Relaxed point defects in Ag2Ru2O7 (Fd-3m)

Each is one defect in a periodic cell, named by the atoms that it adds and removes. Nearby atoms may have rearranged, and its site needn't be the most stable one. Unless it was free, the lattice is the bulk crystal's, which may come from another functional.

One O vacancy (Ag16O55Ru16, net moment 35.3 μB), relaxed in r2SCAN+U:
87
Lattice="0 10.1004 0 -10.1004 0 0 0 0 10.1004" pbc="T T T"
Ru -10.097 0.004 0.004
Ru -7.571 2.53 0.007
Ru -5.055 5.045 0.007
Ru -2.529 7.571 0.004
O -1.263 8.838 0.719
O -6.313 3.788 0.775
O -3.7 1.175 1.175
O -8.926 6.401 1.175
O -6.845 1.256 1.256
O -0.711 1.265 1.265
O -8.845 3.256 1.256
O -3.781 4.32 1.256
O -5.781 6.32 1.256
O -1.814 6.31 1.265
O -3.791 8.287 1.265
O -8.835 9.389 1.265
O -1.263 3.788 1.815
O -6.313 8.838 1.815
Ru -7.571 0.007 2.53
Ru -10.094 2.53 2.53
Ag -4.986 2.461 2.461
Ru -2.532 5.045 2.53
Ag -7.64 5.115 2.461
Ru -5.055 7.569 2.53
Ag -0.027 7.603 2.503
Ag -2.498 10.073 2.503
O -8.845 1.256 3.256
O -3.781 6.32 3.256
O -6.313 0.775 3.788
O -1.263 1.815 3.788
O -9.326 3.788 3.788
O -3.3 3.788 3.788
O -1.263 5.76 3.788
O -6.313 6.8 3.788
O -8.285 8.838 3.788
O -4.341 8.838 3.788
O -1.263 8.838 3.788
O -3.781 1.256 4.32
O -8.845 6.32 4.32
Ru -5.055 0.007 5.045
Ru -2.532 2.53 5.045
Ru -10.094 5.045 5.045
Ru -7.571 7.569 5.045
Ag -7.64 2.461 5.115
Ag -4.986 5.115 5.115
Ag -2.498 7.603 5.072
Ag -0.027 10.073 5.072
O -1.263 3.788 5.76
O -6.313 8.838 5.76
O -5.781 1.256 6.32
O -1.814 1.265 6.31
O -3.781 3.256 6.32
O -8.845 4.32 6.32
O -6.845 6.32 6.32
O -0.711 6.31 6.31
O -8.835 8.287 6.31
O -3.791 9.389 6.31
O -8.926 1.175 6.401
O -3.7 6.401 6.401
O -6.313 3.788 6.8
O -1.263 8.838 6.856
Ru -2.529 0.004 7.571
Ru -5.055 2.53 7.569
Ag -0.027 2.503 7.603
Ru -7.571 5.045 7.569
Ag -2.498 5.072 7.603
Ru -10.097 7.571 7.571
Ag -5.028 7.603 7.603
Ag -7.597 10.073 7.603
O -3.791 1.265 8.287
O -8.835 6.31 8.287
O -1.263 0.719 8.838
O -6.313 1.815 8.838
O -8.285 3.788 8.838
O -4.341 3.788 8.838
O -1.263 3.788 8.838
O -6.313 5.76 8.838
O -1.263 6.856 8.838
O -9.382 8.838 8.838
O -6.313 8.838 8.838
O -3.244 8.838 8.838
O -8.835 1.265 9.389
O -3.791 6.31 9.389
Ag -2.498 2.503 10.073
Ag -0.027 5.072 10.073
Ag -7.597 7.603 10.073
Ag -5.028 10.073 10.073
